Relaxed structures from a DFT study of a free-standing 0.51 nm thick (10-10) film of TaN (P-6m2); 4 atomic layers, unlike faces with the top one Ta-terminated

They can include metastable forms, forms that only their symmetry keeps from distorting, and reference structures, such as a clean host or a free molecule. Many lattices were held, and may come from another functional.

A film (2 N and 2 Ta atoms), relaxed in PBEsol:
4
Lattice="2.8862 0 0 0 2.9372 0 0 0 18.4" pbc="T T F"
N 1.443 0 7.669
Ta 0 1.469 8.279
N 1.443 1.469 9.995
Ta 0 0 10.857

A film (2 N and 2 Ta atoms), relaxed in r2SCAN:
4
Lattice="2.8862 0 0 0 2.9372 0 0 0 18.4" pbc="T T F"
N 1.443 0 7.653
Ta 0 1.469 8.275
N 1.443 1.469 10.003
Ta 0 0 10.869
